Relaxed point defects in Ca5Ga6O14 (Cmc21)

Each is one defect in a periodic cell, named by the atoms that it adds and removes. Nearby atoms may have rearranged, and its site needn't be the most stable one. Unless it was free, the lattice is the bulk crystal's, which may come from another functional.

One interstitial P atom (Ca20Ga24O56P, charge +1), loosely relaxed in r2SCAN:
101
Lattice="0 -11.2692 0 11.4901 0 0 5.745 -5.6346 10.4729" pbc="T T T"
Ca 5.745 -5.344 0.06
Ca 1.665 -7.671 0.476
Ca 9.823 -7.671 0.477
Ca 4.137 -2.08 0.497
Ca 7.355 -2.082 0.497
O 5.745 -11.406 1.135
O 11.49 -5.77 1.137
O 11.49 -8.97 1.332
O 5.746 -3.399 1.414
O 11.491 -0.871 1.528
O 2.794 -11.601 1.64
O 8.699 -11.603 1.642
O 3.078 -5.932 1.613
O 8.41 -5.932 1.613
O 3.287 -8.768 1.72
O 8.201 -8.768 1.721
O 2.462 -3.123 1.699
O 9.029 -3.125 1.701
O 5.744 -6.907 1.829
Ga 1.534 -1.593 2.185
Ga 9.959 -1.595 2.185
Ga 4.092 -7.27 2.503
Ga 7.396 -7.27 2.503
Ga 2.809 -10.173 2.829
Ga 8.682 -10.173 2.829
Ga 2.953 -4.538 2.832
Ga 8.538 -4.539 2.834
Ga 5.745 -11.274 2.935
Ga 11.491 -5.651 2.95
Ga 11.492 -9.044 3.146
Ga 5.746 -3.384 3.229
O 11.492 -7.322 3.835
O 5.745 -12.914 3.873
O 4.288 -10.551 3.868
O 7.202 -10.552 3.868
O 9.979 -5.001 3.877
O 13.002 -4.997 3.876
P 11.491 -2.75 3.876
O 10.054 -9.872 3.989
O 12.927 -9.875 3.99
O 4.28 -4.17 4.029
O 7.211 -4.17 4.031
O 10.104 -12.985 4.121
O 12.877 -12.986 4.122
O 3.917 -7.338 4.315
O 7.572 -7.338 4.315
Ca 3.944 -12.412 5.229
Ca 7.543 -12.411 5.23
Ca 9.669 -6.868 5.204
Ca 13.312 -6.866 5.205
Ca 5.746 -5.955 5.266
Ca 11.487 -11.358 5.415
Ca 4.127 -9.2 5.723
Ca 7.363 -9.2 5.723
Ca 9.922 -3.735 5.891
Ca 13.056 -3.734 5.892
O 5.746 -11.193 6.352
O 11.489 -5.549 6.41
O 5.744 -7.892 6.649
O 11.488 -13.441 6.714
O 8.898 -10.996 6.811
O 14.084 -10.994 6.811
O 8.237 -13.77 6.907
O 14.74 -13.768 6.908
O 8.432 -5.343 6.857
O 14.542 -5.341 6.86
O 8.967 -8.159 6.973
O 14.012 -8.158 6.973
O 11.489 -9.79 7.064
O 5.743 -4.388 7.093
Ga 7.416 -15.251 7.697
Ga 15.561 -15.249 7.698
Ga 9.819 -9.611 7.765
Ga 13.16 -9.611 7.763
Ga 8.73 -12.379 8.056
Ga 14.251 -12.375 8.057
Ga 8.524 -6.736 8.076
Ga 14.453 -6.736 8.078
Ga 5.745 -11.273 8.168
Ga 11.488 -5.692 8.214
Ga 11.491 -13.509 8.523
Ga 5.743 -7.879 8.472
O 7.214 -12.005 9.043
O 15.767 -12.005 9.044
O 11.492 -15.279 9.079
O 5.745 -9.627 9.087
O 10.024 -6.403 9.099
O 12.951 -6.405 9.099
O 10.025 -12.695 9.301
O 12.955 -12.691 9.3
O 7.179 -7.023 9.262
O 15.799 -7.022 9.263
O 7.643 -15.163 9.5
O 15.335 -15.162 9.501
O 9.64 -9.604 9.565
O 13.34 -9.603 9.564
Ca 5.744 -16.411 10.233
Ca 9.679 -15.768 10.458
Ca 13.302 -15.771 10.46
Ca 7.569 -10.16 10.461
Ca 15.411 -10.16 10.461

One interstitial P atom (Ca20Ga24O56P, charge +3), loosely relaxed in r2SCAN:
101
Lattice="0 -11.2692 0 11.4901 0 0 5.745 -5.6346 10.4729" pbc="T T T"
Ca 4.011 -10.191 0.012
Ca 1.729 -4.503 0.005
Ca 0.336 -10.915 0.137
Ca 10.333 -7.665 0.45
Ca 1.961 -7.688 0.464
Ca 3.964 -1.987 0.465
Ca 7.221 -2.055 0.563
Ga 7.514 -7.192 0.996
O 5.676 -11.51 1.152
O 8.745 -5.874 1.179
O 11.801 -5.904 1.191
O 8.353 -8.727 1.423
O 5.533 -3.358 1.401
O 11.873 -9.004 1.45
O 2.555 -11.533 1.567
O 3.432 -5.85 1.632
O 8.662 -11.563 1.703
O 2.404 -3.136 1.738
O 8.988 -3.079 1.667
O 3.561 -8.787 1.768
O 11.47 -1.263 1.82
O 6.069 -6.796 2.192
Ga 1.606 -1.644 2.546
Ga 9.808 -1.576 2.486
Ga 4.129 -7.266 2.624
Ga 8.825 -4.652 2.555
Ga 2.845 -10.199 2.829
Ga 8.653 -10.016 2.774
Ga 5.796 -11.314 2.947
Ga 2.997 -4.484 2.857
Ga 11.626 -5.688 2.963
Ga 11.586 -9.044 3.244
Ga 5.733 -3.408 3.184
O 7.128 -4.781 3.425
P 6.712 -6.366 3.708
O 7.143 -10.328 3.808
O 8.027 -7.109 3.803
O 10.137 -4.874 3.78
O 6.047 -13.005 3.859
O 4.272 -10.756 3.864
O 10.09 -9.897 3.878
O 11.47 -7.312 3.893
O 13.064 -4.973 3.907
O 13.064 -9.804 4.095
O 4.293 -4.078 4.122
O 9.732 -12.978 4.307
O 13.377 -13.004 4.345
O 3.741 -7.36 4.368
Ca 4.064 -12.662 5.239
Ca 7.764 -12.248 5.176
Ca 11.643 -11.56 5.295
Ca 13.186 -6.856 5.281
Ca 9.763 -6.721 5.273
Ca 3.863 -9.393 5.719
Ca 4.94 -5.868 5.73
Ca 9.938 -3.518 5.714
Ca 7.119 -9.259 5.846
Ca 13.124 -3.594 5.796
O 5.62 -11.148 6.353
O 11.513 -5.443 6.387
O 5.484 -7.91 6.635
O 8.428 -5.231 6.745
O 11.549 -13.463 6.763
O 8.277 -13.704 6.881
O 8.595 -10.87 6.906
O 8.799 -8.056 6.865
O 13.872 -11.042 6.957
O 11.279 -9.876 6.956
O 13.814 -8.21 6.967
O 5.741 -4.094 7.002
O 14.665 -13.804 7.136
O 14.615 -5.371 7.06
Ga 7.433 -15.17 7.679
Ga 9.65 -9.508 7.665
Ga 12.89 -9.626 7.754
Ga 15.642 -15.204 7.886
Ga 8.435 -6.613 7.988
Ga 8.639 -12.329 8.059
Ga 14.346 -6.882 8.132
Ga 14.193 -12.358 8.19
Ga 5.728 -11.308 8.153
Ga 11.456 -5.624 8.193
Ga 5.653 -7.896 8.453
Ga 11.417 -13.546 8.561
O 5.841 -9.641 9.016
O 9.955 -6.359 9.01
O 7.125 -12.105 9.09
O 15.723 -11.924 9.091
O 7.024 -6.869 9.114
O 12.849 -6.455 9.096
O 11.565 -15.269 9.169
O 9.991 -12.615 9.287
O 15.564 -7.475 9.341
O 7.758 -15.178 9.477
O 9.461 -9.466 9.481
O 12.88 -12.762 9.582
O 13.022 -9.605 9.564
O 15.656 -15.289 9.673
Ca 15.269 -9.824 10.135
Ca 13.544 -15.933 10.365
Ca 11.074 -10.729 10.429

One interstitial P atom (Ca20Ga24O56P, charge +5), loosely relaxed in r2SCAN:
101
Lattice="0 -11.2692 0 11.4901 0 0 5.745 -5.6346 10.4729" pbc="T T T"
Ca 1.787 -4.771 0.015
Ca 5.057 -5.804 0.088
Ca 1.789 -7.933 0.349
Ca 3.648 -2.138 0.254
Ca 10.098 -7.557 0.389
Ca 7.264 -1.358 0.688
P 7.449 -4.271 0.852
O 5.885 -10.939 1.149
O 11.345 -5.606 1.166
O 11.599 -9.046 1.338
O 7.794 -5.671 1.271
O 6.046 -3.752 1.286
O 8.868 -11.349 1.54
O 8.496 -3.297 1.496
O 2.676 -11.702 1.635
O 3.14 -6.058 1.571
O 3.273 -8.906 1.723
O 8.412 -8.415 1.733
O 2.366 -3.291 1.707
O 5.635 -7.209 1.812
O 11.468 -1.47 1.759
Ga 7.269 -7.179 2.545
Ga 1.638 -1.766 2.51
Ga 4.011 -7.465 2.604
Ga 10.08 -12.151 2.713
Ga 8.623 -9.927 2.734
Ga 2.774 -10.295 2.835
Ga 2.892 -4.681 2.817
Ga 5.744 -11.037 2.937
Ga 11.433 -5.674 2.973
Ga 11.544 -9.087 3.144
Ga 5.743 -3.399 3.27
Ga 8.772 -3.651 3.373
O 5.864 -12.87 3.518
O 10.231 -10.406 3.66
O 7.251 -10.404 3.846
O 11.273 -7.379 3.811
O 4.267 -10.549 3.898
O 12.946 -5.07 3.871
O 10.038 -4.821 3.876
O 4.259 -4.18 3.928
O 9.315 -13.266 3.975
O 7.17 -4.255 3.962
O 12.993 -9.782 4.066
O 13.401 -12.975 4.3
O 7.506 -7.295 4.314
O 3.785 -7.346 4.379
Ca 4.031 -12.512 5.138
Ca 7.53 -12.333 5.202
Ca 9.527 -6.712 5.181
Ca 13.171 -6.931 5.281
Ca 5.549 -5.957 5.308
Ca 12.005 -11.473 5.485
Ca 13.249 -3.647 5.703
Ca 4.008 -9.241 5.78
Ca 7.275 -9.168 5.786
Ca 10.053 -3.71 5.989
O 5.671 -11.194 6.3
O 11.571 -5.55 6.361
O 11.601 -13.477 6.538
O 5.651 -7.854 6.628
O 8.226 -13.815 6.811
O 8.557 -5.32 6.848
O 8.678 -10.964 6.856
O 13.984 -10.99 6.894
O 9.035 -8.163 6.924
O 14.713 -5.385 6.853
O 14.842 -13.738 6.956
O 5.8 -4.354 6.971
O 13.901 -8.17 7.177
O 11.428 -10.09 7.316
Ga 7.437 -15.288 7.657
Ga 15.674 -15.239 7.707
Ga 9.713 -9.675 7.767
Ga 13.079 -9.651 7.841
Ga 8.564 -12.43 7.979
Ga 8.696 -6.704 8.033
Ga 14.289 -12.385 8.106
Ga 5.715 -11.291 8.106
Ga 14.593 -6.713 8.143
Ga 11.633 -5.681 8.164
Ga 11.466 -13.518 8.339
Ga 5.945 -7.856 8.405
O 11.42 -15.259 8.917
O 6.084 -9.631 8.924
O 7.049 -12.222 9.034
O 9.899 -12.886 9.145
O 15.669 -11.67 9.108
O 10.223 -6.5 9.082
O 13.141 -6.153 9.146
O 12.928 -12.854 9.261
O 15.91 -7.262 9.317
O 7.385 -7.076 9.266
O 7.665 -15.357 9.462
O 15.524 -15.098 9.512
O 9.519 -9.749 9.587
O 13.341 -9.646 9.82
Ca 13.328 -15.225 10.266
Ca 5.81 -16.602 10.43
Ca 9.771 -15.8 10.412
Ca 15.905 -9.604 10.405

One interstitial P atom (Ca20Ga24O56P, charge -2, atomic moments summing to 0.6 μB), loosely relaxed in r2SCAN:
101
Lattice="0 -11.2692 0 11.4901 0 0 5.745 -5.6346 10.4729" pbc="T T T"
Ca 0.116 -10.999 0.033
Ca 5.356 -5.232 0.06
Ca 1.782 -7.626 0.405
Ca 10.008 -7.782 0.506
Ca 7.394 -2.174 0.476
Ca 4.065 -1.927 0.527
O 5.712 -11.342 1.132
O 11.623 -5.801 1.141
O 11.673 -9.053 1.391
O 5.676 -3.33 1.402
O 8.741 -11.693 1.648
O 3.262 -5.875 1.553
O 2.617 -11.558 1.668
O 3.399 -8.718 1.687
O 9.066 -3.224 1.702
O 8.33 -8.842 1.781
O 8.693 -6.051 1.786
O 2.468 -3.118 1.796
O 11.474 -1.335 1.806
O 5.854 -6.795 2.02
Ga 9.837 -1.715 2.505
Ga 7.53 -7.324 2.552
Ga 4.167 -7.245 2.557
Ga 1.615 -1.632 2.563
Ga 2.86 -10.11 2.794
Ga 5.771 -11.272 2.933
Ga 8.748 -10.278 2.856
Ga 2.964 -4.571 2.86
Ga 8.637 -4.581 2.901
Ga 11.512 -5.708 2.953
Ga 11.565 -9.098 3.207
Ga 5.76 -3.404 3.217
O 4.322 -10.543 3.839
O 11.378 -7.364 3.812
O 5.738 -12.928 3.85
O 7.227 -10.547 3.858
O 10.2 -10.1 3.935
O 13.017 -5.085 3.881
O 10.136 -4.895 3.922
O 4.334 -4.248 4.025
O 7.22 -4.237 3.996
O 13.1 -9.676 4.054
O 9.595 -13.048 4.308
O 3.895 -7.351 4.348
O 13.255 -12.99 4.368
O 7.682 -7.382 4.37
Ca 3.845 -12.423 5.172
Ca 7.559 -12.425 5.201
Ca 5.774 -5.999 5.227
Ca 13.155 -7.121 5.335
Ca 9.765 -6.894 5.363
Ca 11.369 -11.635 5.485
Ca 4.139 -9.253 5.756
Ca 7.391 -9.236 5.764
Ca 13.089 -3.727 5.786
Ca 9.787 -3.648 5.772
O 5.807 -11.074 6.346
O 11.503 -5.578 6.372
O 11.407 -13.654 6.603
O 5.772 -7.886 6.642
O 8.979 -11.003 6.748
O 14.139 -11.016 6.823
O 11.539 -8.87 6.776
O 8.106 -13.766 6.936
O 14.847 -13.842 6.886
O 8.442 -5.355 6.899
O 14.483 -5.366 6.932
O 8.903 -8.215 7.04
O 5.74 -4.467 7.042
O 14.147 -8.279 7.083
Ga 7.371 -15.293 7.726
Ga 15.588 -15.338 7.744
Ga 12.94 -9.734 7.725
Ga 10.077 -9.635 7.703
Ga 14.415 -12.417 8.017
Ga 8.744 -12.35 8.007
O 11.423 -11.131 8.015
Ga 5.828 -11.21 8.147
Ga 8.546 -6.778 8.118
Ga 14.451 -6.807 8.109
Ga 11.537 -5.669 8.18
Ga 11.441 -13.322 8.402
Ga 5.731 -7.857 8.458
O 11.644 -15.25 8.979
O 15.983 -12.116 9.005
O 7.321 -11.828 9.056
O 5.649 -9.591 9.102
O 12.945 -6.457 9.129
O 10.028 -6.293 9.107
O 9.79 -13.101 9.316
O 7.205 -7.107 9.321
O 15.854 -6.936 9.271
O 7.562 -15.235 9.532
O 13.348 -9.614 9.547
O 9.579 -9.453 9.517
O 15.471 -15.258 9.566
P 13.13 -12.841 9.808
Ca 9.777 -15.526 10.281
Ca 15.339 -10.293 10.431
Ca 7.521 -9.959 10.434
Ca 13.37 -15.837 10.466

One interstitial P atom (Ca20Ga24O56P, atomic moments summing to 0.6 μB), loosely relaxed in r2SCAN:
101
Lattice="0 -11.2692 0 11.4901 0 0 5.745 -5.6346 10.4729" pbc="T T T"
Ca 7.613 -10.148 0.006
Ca 5.697 -5.336 0.071
Ca 1.746 -7.679 0.448
Ca 9.94 -7.681 0.475
Ca 4.06 -2.04 0.481
Ca 7.35 -2.019 0.57
O 5.687 -11.451 1.127
O 11.598 -5.808 1.085
O 11.618 -8.981 1.336
O 8.182 -8.649 1.513
O 5.654 -3.373 1.454
O 2.689 -11.548 1.605
O 3.204 -5.905 1.554
O 9.206 -2.943 1.603
O 8.614 -11.444 1.7
O 3.389 -8.74 1.688
O 8.622 -5.836 1.707
O 2.372 -3.124 1.691
O 11.486 -1.103 1.802
O 5.855 -6.829 1.954
Ga 9.82 -12.593 2.523
Ga 4.171 -7.254 2.507
Ga 1.612 -1.589 2.471
Ga 7.557 -7.174 2.556
Ga 2.827 -10.127 2.802
Ga 2.871 -4.555 2.77
Ga 8.912 -4.306 2.764
Ga 5.749 -11.251 2.924
Ga 8.594 -9.841 2.93
Ga 11.544 -5.765 2.888
Ga 11.502 -9.127 3.144
Ga 5.507 -3.317 3.258
O 10.218 -10.29 3.733
O 4.284 -10.537 3.84
O 11.356 -7.396 3.81
O 13 -5.11 3.841
O 5.729 -12.881 3.88
O 7.135 -10.514 3.881
O 10.285 -4.83 3.859
O 13.019 -9.747 4.029
O 8.304 -8.125 3.994
O 4.049 -4.077 4.092
O 9.613 -13.043 4.291
O 13.316 -12.955 4.28
O 3.772 -7.367 4.289
P 7.262 -4.335 4.294
O 7.079 -5.899 4.397
Ca 3.892 -12.397 5.213
Ca 7.61 -12.332 5.202
Ca 13.139 -7.003 5.199
Ca 9.61 -6.71 5.184
Ca 11.576 -11.576 5.252
Ca 5.036 -5.916 5.523
Ca 4.066 -9.269 5.723
Ca 13.201 -3.654 5.651
Ca 7.344 -9.222 5.779
Ca 9.971 -3.526 5.75
O 5.71 -11.108 6.368
O 11.573 -5.548 6.375
O 11.601 -13.517 6.63
O 5.681 -7.879 6.604
O 14.125 -10.964 6.844
O 8.796 -10.901 6.845
O 8.25 -13.724 6.925
O 9.007 -8.089 6.939
O 14.644 -5.343 6.873
O 8.573 -5.23 6.894
O 14.767 -13.779 6.958
O 11.487 -9.91 6.993
O 13.976 -8.157 6.992
O 5.776 -4.316 7.103
Ga 7.458 -15.214 7.722
Ga 9.847 -9.571 7.713
Ga 15.607 -15.218 7.789
Ga 13.116 -9.631 7.767
Ga 8.72 -12.319 8.043
Ga 14.268 -12.363 8.061
Ga 8.583 -6.676 8.059
Ga 14.443 -6.744 8.097
Ga 5.741 -11.262 8.164
Ga 11.528 -5.635 8.179
Ga 5.761 -7.855 8.432
Ga 11.522 -13.509 8.45
O 7.205 -12.002 9.047
O 11.521 -15.248 9.081
O 15.771 -11.983 9.065
O 5.762 -9.597 9.06
O 10.082 -6.387 9.086
O 12.963 -6.383 9.108
O 10.063 -12.661 9.223
O 12.915 -12.604 9.248
O 7.212 -7.011 9.208
O 15.833 -7.002 9.238
O 7.666 -15.194 9.527
O 9.653 -9.562 9.524
O 15.434 -15.2 9.574
O 13.294 -9.56 9.577
Ca 5.823 -16.548 10.449
Ca 9.719 -15.775 10.45
Ca 7.573 -10.123 10.406
Ca 15.405 -10.087 10.406

One interstitial P atom (Ca20Ga24O56P, charge +2, atomic moments summing to 0.7 μB), loosely relaxed in r2SCAN:
101
Lattice="0 -11.2692 0 11.4901 0 0 5.745 -5.6346 10.4729" pbc="T T T"
Ca 4.033 -10.134 0.008
Ca 1.759 -4.511 0.002
Ca 0.308 -10.896 0.124
Ca 1.91 -7.677 0.471
Ca 10.21 -7.646 0.472
Ca 4.009 -1.988 0.474
Ca 7.253 -2.063 0.555
Ga 7.273 -7.305 1.019
O 5.681 -11.494 1.148
O 8.587 -5.946 1.17
O 11.744 -5.877 1.168
O 11.813 -8.987 1.431
O 5.578 -3.383 1.411
O 8.386 -8.726 1.501
O 2.562 -11.527 1.561
O 3.402 -5.863 1.633
O 8.651 -11.597 1.694
O 2.422 -3.13 1.728
O 8.997 -3.136 1.656
O 3.521 -8.761 1.782
O 11.46 -1.264 1.807
O 6.006 -6.759 2.544
Ga 8.783 -4.731 2.526
Ga 1.605 -1.638 2.518
Ga 9.797 -1.619 2.465
Ga 4.13 -7.256 2.661
Ga 2.84 -10.189 2.824
Ga 8.674 -10.048 2.776
Ga 3.004 -4.485 2.849
Ga 5.806 -11.306 2.942
Ga 11.613 -5.684 2.947
Ga 11.571 -9.046 3.229
Ga 5.763 -3.436 3.2
O 7.177 -4.747 3.545
O 6.029 -13.005 3.846
O 4.284 -10.722 3.849
O 7.16 -10.349 3.815
O 10.117 -4.898 3.757
O 10.113 -9.946 3.889
O 11.469 -7.314 3.877
P 6.745 -6.326 3.938
O 13.053 -4.967 3.889
O 8.035 -7.123 3.975
O 13.048 -9.807 4.075
O 4.294 -4.087 4.117
O 9.704 -12.988 4.285
O 13.375 -12.993 4.315
O 3.708 -7.352 4.404
Ca 4.06 -12.627 5.193
Ca 7.739 -12.243 5.175
Ca 11.604 -11.572 5.246
Ca 13.169 -6.854 5.279
Ca 9.804 -6.718 5.311
Ca 3.889 -9.366 5.717
Ca 9.905 -3.527 5.68
Ca 7.169 -9.208 5.813
Ca 4.864 -5.87 5.797
Ca 13.125 -3.583 5.771
O 5.668 -11.135 6.335
O 11.521 -5.461 6.381
O 5.497 -7.918 6.648
O 11.519 -13.488 6.675
O 8.465 -5.226 6.782
O 8.248 -13.708 6.866
O 13.965 -10.993 6.873
O 8.625 -10.866 6.88
O 11.307 -9.905 6.944
O 8.84 -8.058 6.901
O 14.735 -13.796 7.035
O 13.818 -8.181 6.966
O 14.555 -5.339 7.1
O 5.74 -4.157 7.069
Ga 7.44 -15.177 7.695
Ga 12.929 -9.639 7.715
Ga 9.684 -9.528 7.675
Ga 15.619 -15.185 7.9
Ga 8.67 -12.334 8.03
Ga 8.446 -6.616 8.016
Ga 14.26 -12.343 8.085
Ga 5.768 -11.296 8.138
Ga 14.324 -6.866 8.162
Ga 11.453 -5.616 8.189
Ga 11.477 -13.518 8.49
Ga 5.651 -7.902 8.466
O 15.77 -11.941 9.045
O 5.852 -9.641 9.032
O 9.962 -6.345 9.037
O 11.551 -15.253 9.111
O 7.174 -12.078 9.077
O 7.021 -6.867 9.124
O 12.833 -6.437 9.124
O 10.035 -12.605 9.224
O 12.964 -12.743 9.349
O 15.56 -7.477 9.345
O 7.757 -15.166 9.495
O 13.051 -9.577 9.524
O 9.497 -9.471 9.489
O 15.601 -15.277 9.683
Ca 15.266 -9.893 10.14
Ca 13.476 -15.879 10.397
Ca 11.146 -10.756 10.398

One interstitial P atom (Ca20Ga24O56P, charge +4, atomic moments summing to 0.7 μB), loosely relaxed in r2SCAN:
101
Lattice="0 -11.2692 0 11.4901 0 0 5.745 -5.6346 10.4729" pbc="T T T"
Ca 4.147 -10.139 0.001
Ca 5.556 -5.367 0.03
Ca 1.697 -4.62 0.004
Ca 10.144 -7.792 0.415
Ca 1.934 -7.68 0.412
Ca 3.87 -2.171 0.401
Ca 7.079 -2.154 0.436
P 10.013 -1.631 0.742
O 5.885 -11.409 1.128
O 11.463 -5.876 1.101
O 9.351 -2.927 1.122
O 9.098 -11.778 1.28
O 11.423 -1.447 1.279
O 11.824 -9.002 1.355
O 5.491 -3.411 1.402
O 2.477 -11.531 1.585
O 8.3 -8.495 1.585
O 3.131 -5.941 1.602
O 3.452 -8.797 1.716
O 2.255 -3.188 1.69
O 5.766 -6.89 1.813
O 8.438 -5.536 1.753
Ga 7.438 -6.911 2.439
Ga 1.546 -1.663 2.419
Ga 4.149 -7.27 2.54
Ga 2.891 -10.169 2.811
Ga 2.821 -4.583 2.82
Ga 5.851 -11.398 2.925
Ga 11.368 -5.711 2.901
Ga 11.622 -9.063 3.145
Ga 8.507 -4.195 3.095
Ga 8.541 -9.291 3.201
Ga 5.587 -3.526 3.217
Ga 9.328 -11.993 3.365
O 7.577 -10.864 3.691
O 10.135 -10.103 3.67
O 5.685 -13.03 3.831
O 4.401 -10.6 3.804
O 11.279 -7.388 3.82
O 12.864 -5.075 3.831
O 8.607 -2.43 3.828
O 10.029 -4.873 3.902
O 6.866 -4.715 3.863
O 13.101 -9.712 4.07
O 7.865 -7.804 4.113
O 4.031 -4.068 4.101
O 13.19 -12.931 4.207
O 3.872 -7.323 4.337
Ca 3.838 -12.531 5.1
Ca 13.185 -7.002 5.162
Ca 9.662 -6.724 5.292
Ca 7.22 -12.64 5.439
Ca 5.335 -5.795 5.43
Ca 11.925 -11.43 5.471
Ca 4.043 -9.261 5.709
Ca 13.197 -3.711 5.68
Ca 10.005 -3.569 5.766
Ca 7.253 -9.309 5.895
O 5.662 -11.1 6.345
O 11.638 -5.557 6.386
O 11.606 -13.48 6.612
O 5.645 -7.838 6.728
O 13.965 -10.995 6.801
O 8.768 -10.915 6.802
O 8.552 -5.273 6.838
O 14.734 -13.821 6.921
O 8.442 -13.732 6.937
O 11.438 -9.677 6.939
O 14.93 -5.396 6.928
O 5.891 -3.952 6.936
O 8.877 -8.109 6.954
O 14.049 -8.147 7.06
Ga 7.557 -15.177 7.676
Ga 9.782 -9.564 7.695
Ga 15.744 -15.146 7.762
Ga 13.064 -9.578 7.764
Ga 14.208 -12.411 8.002
Ga 8.759 -12.285 8.048
Ga 8.612 -6.653 8.067
Ga 14.508 -6.714 8.103
Ga 5.705 -11.308 8.153
Ga 11.592 -5.662 8.19
Ga 11.516 -13.52 8.447
Ga 5.882 -7.96 8.508
O 7.176 -12.065 8.996
O 15.76 -12.124 8.97
O 11.605 -15.266 9.057
O 5.66 -9.663 9.109
O 10.142 -6.441 9.087
O 13.073 -6.336 9.137
O 7.24 -6.984 9.244
O 10.058 -12.691 9.253
O 12.934 -12.665 9.269
O 7.87 -15.194 9.466
O 9.502 -9.646 9.49
O 15.636 -15.307 9.561
O 13.153 -9.609 9.559
O 15.856 -7.131 9.62
Ca 6.246 -16.384 10.424
Ca 15.186 -10.412 10.365
Ca 13.44 -15.685 10.468
